Relaxed structures: Pnma Sr2Sn(001) on Fd-3m Si(111)

3 cells of Sr2Sn(001) on 11 of Si(111), with [1-10] along [2-31]; the film is strained by +4.5% and −0.1% in the plane and −1.6% along its normal. The learned potential PET-MAD placed the film on the substrate, for up to three pairs of terminations. DFT then relaxed up to 6 Å on each side of the interface, with the rest of the substrate held and the rest of the film rigid, and the same atoms of each slab alone.

The interface (11 H, 176 Si, 30 Sn and 60 Sr atoms), relaxed in r2SCAN+rVV10:
277
Lattice="-1.9202 9.9774 0 -13.441 -3.3258 0 0 0 64" pbc="T T F"
H -13.43 -3.32 7.417
H -11.509 0.006 7.417
H -7.669 0.006 7.417
H -3.829 0.006 7.417
H -13.43 3.332 7.417
H -9.589 3.332 7.417
H -5.749 3.332 7.417
H -1.909 3.332 7.417
H -11.509 6.657 7.417
H -7.669 6.657 7.417
H -3.829 6.657 7.417
Si -13.432 -3.322 8.911
Si -11.512 0.004 8.911
Si -7.672 0.004 8.911
Si -3.832 0.004 8.911
Si -13.432 3.33 8.911
Si -9.592 3.33 8.911
Si -5.752 3.33 8.911
Si -1.911 3.33 8.911
Si -11.512 6.656 8.911
Si -7.672 6.656 8.911
Si -3.832 6.656 8.911
Si -11.513 -2.215 9.667
Si -13.433 1.111 9.667
Si -9.593 1.111 9.667
Si -5.753 1.111 9.667
Si -1.913 1.111 9.667
Si -11.513 4.437 9.667
Si -7.673 4.437 9.667
Si -3.833 4.437 9.667
Si -9.593 7.763 9.667
Si -5.753 7.763 9.667
Si -1.913 7.763 9.667
Si -11.512 -2.214 12.016
Si -13.432 1.112 12.016
Si -9.591 1.112 12.016
Si -5.751 1.112 12.016
Si -1.911 1.112 12.016
Si -11.512 4.438 12.016
Si -7.671 4.438 12.016
Si -3.831 4.438 12.016
Si -9.591 7.764 12.016
Si -5.751 7.764 12.016
Si -1.911 7.764 12.016
Si -13.431 -1.106 12.795
Si -9.591 -1.106 12.795
Si -5.751 -1.106 12.795
Si -11.511 2.22 12.795
Si -7.671 2.22 12.795
Si -3.831 2.22 12.795
Si -13.431 5.546 12.795
Si -9.591 5.546 12.795
Si -5.751 5.546 12.795
Si -1.911 5.546 12.795
Si -3.831 8.872 12.795
Si -13.441 -1.109 15.142
Si -9.601 -1.109 15.142
Si -5.76 -1.109 15.142
Si -11.521 2.217 15.142
Si -7.681 2.217 15.142
Si -3.84 2.217 15.142
Si -13.441 5.543 15.142
Si -9.601 5.543 15.142
Si -5.76 5.543 15.142
Si -1.92 5.543 15.142
Si -3.84 8.869 15.142
Si -11.521 0 15.926
Si -7.681 0 15.926
Si -3.84 0 15.926
Si 0 0 15.926
Si -13.441 3.326 15.926
Si -9.601 3.326 15.926
Si -5.76 3.326 15.926
Si -1.92 3.326 15.926
Si -11.521 6.652 15.926
Si -7.681 6.652 15.926
Si -3.84 6.652 15.926
Si -11.521 0 18.278
Si -7.681 0 18.278
Si -3.84 0 18.278
Si 0 0 18.278
Si -13.441 3.326 18.278
Si -9.601 3.326 18.278
Si -5.76 3.326 18.278
Si -1.92 3.326 18.278
Si -11.521 6.652 18.278
Si -7.681 6.652 18.278
Si -3.84 6.652 18.278
Si -11.521 -2.217 19.062
Si -13.441 1.109 19.062
Si -9.601 1.109 19.062
Si -5.76 1.109 19.062
Si -1.92 1.109 19.062
Si -11.521 4.434 19.062
Si -7.681 4.434 19.062
Si -3.84 4.434 19.062
Si -9.601 7.76 19.062
Si -5.76 7.76 19.062
Si -1.92 7.76 19.062
Si -11.521 -2.217 21.413
Si -13.441 1.109 21.413
Si -9.601 1.109 21.413
Si -5.76 1.109 21.413
Si -1.92 1.109 21.413
Si -11.521 4.434 21.413
Si -7.681 4.434 21.413
Si -3.84 4.434 21.413
Si -9.601 7.76 21.413
Si -5.76 7.76 21.413
Si -1.92 7.76 21.413
Si -13.441 -1.109 22.197
Si -9.601 -1.109 22.197
Si -5.76 -1.109 22.197
Si -11.521 2.217 22.197
Si -7.681 2.217 22.197
Si -3.84 2.217 22.197
Si -13.441 5.543 22.197
Si -9.601 5.543 22.197
Si -5.76 5.543 22.197
Si -1.92 5.543 22.197
Si -3.84 8.869 22.197
Si -13.441 -1.109 24.549
Si -9.601 -1.109 24.549
Si -5.76 -1.109 24.549
Si -11.521 2.217 24.549
Si -7.681 2.217 24.549
Si -3.84 2.217 24.549
Si -13.441 5.543 24.549
Si -9.601 5.543 24.549
Si -5.76 5.543 24.549
Si -1.92 5.543 24.549
Si -3.84 8.869 24.549
Si -11.521 0 25.333
Si -7.681 0 25.333
Si -3.84 0 25.333
Si 0 0 25.333
Si -13.441 3.326 25.333
Si -9.601 3.326 25.333
Si -5.76 3.326 25.333
Si -1.92 3.326 25.333
Si -11.521 6.652 25.333
Si -7.681 6.652 25.333
Si -3.84 6.652 25.333
Si -11.513 6.628 27.648
Si -11.542 0.032 27.686
Si -7.69 0.016 27.687
Si -3.823 0.025 27.697
Si -13.443 3.335 27.697
Si -9.595 3.329 27.684
Si -5.75 3.301 27.706
Si -1.905 3.352 27.703
Si -3.856 6.639 27.684
Si -7.683 6.666 27.705
Si -1.935 9.948 27.676
Si -11.513 -2.225 28.317
Si -9.642 7.777 28.434
Si -13.449 1.147 28.542
Si -9.612 1.117 28.476
Si -5.761 1.073 28.524
Si -1.884 1.139 28.485
Si -11.507 4.431 28.472
Si -7.667 4.43 28.461
Si -3.842 4.428 28.492
Si -1.943 7.73 28.492
Si -5.755 7.79 28.461
Si -11.474 -2.34 30.607
Si -9.653 1.197 30.833
Si -11.523 4.384 30.834
Si -7.594 4.42 30.818
Si -9.705 7.776 30.785
Si -5.73 7.832 30.802
Si -5.776 1.066 30.915
Si -1.846 1.07 30.851
Si -13.405 1.196 30.934
Si -3.858 4.447 30.85
Si -1.974 7.714 30.852
Si -13.22 -1.097 31.466
Si -9.526 5.548 31.473
Si -5.849 -1.255 31.64
Si -9.765 -1.043 31.563
Si -3.798 2.191 31.626
Si -13.472 5.486 31.573
Si -5.756 5.67 31.635
Si -7.695 2.197 31.723
Si -1.979 5.523 31.814
Si -3.827 8.871 31.783
Si -11.494 2.26 31.876
Sr -11.48 6.513 33.563
Sr -5.585 3.593 33.698
Sn -11.683 -1.043 33.799
Sr -4.054 -0.049 33.816
Sr -1.573 2.455 33.84
Sr -9.407 3.689 34.005
Sn -8.126 7.375 34.068
Sr -1.696 8.734 34.222
Sr -8.252 0.145 34.266
Sn -2.613 5.471 34.464
Sr -12.827 2.043 35.004
Sr -5.126 6.997 35.808
Sn -11.966 4.867 36.31
Sn -1.905 0.286 36.364
Sn -7.143 2.556 36.367
Sr -11.724 -1.92 37.039
Sr -3.22 3.615 37.134
Sr -8.838 6.159 37.075
Sr -5.027 -0.137 38.314
Sr -10.148 2.08 38.314
Sr -1.827 7.623 38.314
Sn -8.455 -1.142 39.123
Sn -13.576 1.075 39.123
Sn -5.255 6.618 39.123
Sr -1.432 1.263 39.37
Sr -6.552 3.48 39.37
Sr -11.673 5.697 39.37
Sr -11.305 -0.736 40.872
Sr -2.984 4.806 40.872
Sr -8.105 7.024 40.872
Sn -4.28 1.668 41.115
Sn -9.401 3.885 41.115
Sn -14.521 6.102 41.115
Sr -7.713 0.662 41.927
Sr -12.833 2.879 41.927
Sr -4.512 8.422 41.927
Sr -0.99 2.327 43.273
Sr -6.11 4.544 43.273
Sr -11.231 6.761 43.273
Sn -10.999 0.004 44.084
Sn -2.678 5.547 44.084
Sn -7.799 7.764 44.084
Sr -4.585 0.929 44.328
Sr -9.706 3.146 44.328
Sr -14.826 5.364 44.328
Sr -8.152 -0.4 45.831
Sr -13.272 1.817 45.831
Sr -4.951 7.36 45.831
Sn -1.737 0.521 46.078
Sn -6.857 2.739 46.078
Sn -11.977 4.956 46.078
Sr -11.746 -1.8 46.886
Sr -3.425 3.743 46.886
Sr -8.546 5.96 46.886
Sr -5.027 -0.137 48.234
Sr -10.148 2.08 48.234
Sr -1.827 7.623 48.234
Sn -8.455 -1.142 49.043
Sn -13.576 1.075 49.043
Sn -5.255 6.618 49.043
Sr -1.432 1.263 49.29
Sr -6.552 3.48 49.29
Sr -11.673 5.697 49.29
Sr -11.305 -0.736 50.792
Sr -2.984 4.806 50.792
Sr -8.105 7.024 50.792
Sn -4.28 1.668 51.035
Sn -9.401 3.885 51.035
Sn -14.521 6.102 51.035
Sr -7.713 0.662 51.847
Sr -12.833 2.879 51.847
Sr -4.512 8.422 51.847
Sr -0.977 2.37 53.166
Sr -6.097 4.587 53.166
Sr -11.218 6.805 53.166
Sn -11.02 -0.058 54.09
Sn -2.7 5.485 54.09
Sn -7.82 7.703 54.09
Sr -4.637 0.809 54.221
Sr -9.757 3.026 54.221
Sr -14.877 5.243 54.221
Sr -8.098 -0.268 55.904
Sn -1.713 0.585 55.852
Sr -13.218 1.949 55.904
Sn -6.834 2.803 55.852
Sn -11.954 5.02 55.852
Sr -4.897 7.492 55.904
Sr -11.914 -2.219 56.595
Sr -3.593 3.324 56.595
Sr -8.714 5.542 56.595

The strained slab of Pnma Sr2Sn(001) alone (30 Sn and 60 Sr atoms), relaxed in r2SCAN+rVV10:
90
Lattice="-1.9202 9.9774 0 -13.441 -3.3258 0 0 0 38.4" pbc="T T F"
Sr -0.804 2.813 7.697
Sr -5.92 5.026 7.697
Sr -11.044 7.243 7.694
Sn -11.013 -0.029 8.418
Sr -4.63 0.838 8.405
Sr -9.746 3.06 8.407
Sr -14.868 5.282 8.408
Sn -2.689 5.52 8.421
Sn -7.812 7.728 8.418
Sr -8.087 -0.246 10.072
Sr -13.205 1.977 10.072
Sr -4.886 7.519 10.072
Sn -1.7 0.641 10.182
Sn -6.816 2.853 10.182
Sn -11.936 5.075 10.182
Sr -11.744 -1.801 11.11
Sr -3.423 3.738 11.106
Sr -8.543 5.955 11.11
Sr -5.011 -0.107 12.434
Sr -10.131 2.11 12.434
Sr -1.811 7.653 12.434
Sn -8.439 -1.112 13.243
Sn -13.559 1.105 13.243
Sn -5.239 6.648 13.243
Sr -1.416 1.293 13.49
Sr -6.536 3.51 13.49
Sr -11.656 5.727 13.49
Sr -11.289 -0.706 14.991
Sr -2.968 4.837 14.991
Sr -8.088 7.054 14.991
Sn -4.264 1.698 15.235
Sn -9.384 3.915 15.235
Sn -14.505 6.132 15.235
Sr -7.696 0.692 16.047
Sr -12.817 2.909 16.047
Sr -4.496 8.452 16.047
Sr -0.974 2.357 17.393
Sr -6.094 4.574 17.393
Sr -11.214 6.791 17.393
Sn -10.983 0.034 18.204
Sn -2.662 5.577 18.204
Sn -7.783 7.794 18.204
Sr -4.569 0.959 18.448
Sr -9.69 3.176 18.448
Sr -14.81 5.394 18.448
Sr -8.135 -0.37 19.951
Sr -13.256 1.848 19.951
Sr -4.935 7.391 19.951
Sn -1.72 0.552 20.198
Sn -6.841 2.769 20.198
Sn -11.961 4.986 20.198
Sr -11.73 -1.77 21.006
Sr -3.409 3.773 21.006
Sr -8.53 5.99 21.006
Sr -5.011 -0.107 22.354
Sr -10.131 2.11 22.354
Sr -1.811 7.653 22.354
Sn -8.439 -1.112 23.163
Sn -13.559 1.105 23.163
Sn -5.239 6.648 23.163
Sr -1.416 1.293 23.41
Sr -6.536 3.51 23.41
Sr -11.656 5.727 23.41
Sr -11.289 -0.706 24.912
Sr -2.968 4.837 24.912
Sr -8.088 7.054 24.912
Sn -4.264 1.698 25.155
Sn -9.384 3.915 25.155
Sn -14.505 6.132 25.155
Sr -7.696 0.692 25.967
Sr -12.817 2.909 25.967
Sr -4.496 8.452 25.967
Sr -0.961 2.4 27.286
Sr -6.081 4.618 27.286
Sr -11.201 6.835 27.286
Sn -11.004 -0.027 28.21
Sn -2.684 5.516 28.21
Sn -7.804 7.733 28.21
Sr -4.62 0.839 28.34
Sr -9.741 3.056 28.34
Sr -14.861 5.273 28.34
Sr -8.081 -0.238 30.024
Sn -1.697 0.616 29.971
Sr -13.202 1.979 30.024
Sn -6.817 2.833 29.971
Sn -11.938 5.05 29.971
Sr -4.881 7.522 30.024
Sr -11.898 -2.188 30.715
Sr -3.577 3.355 30.715
Sr -8.698 5.572 30.715
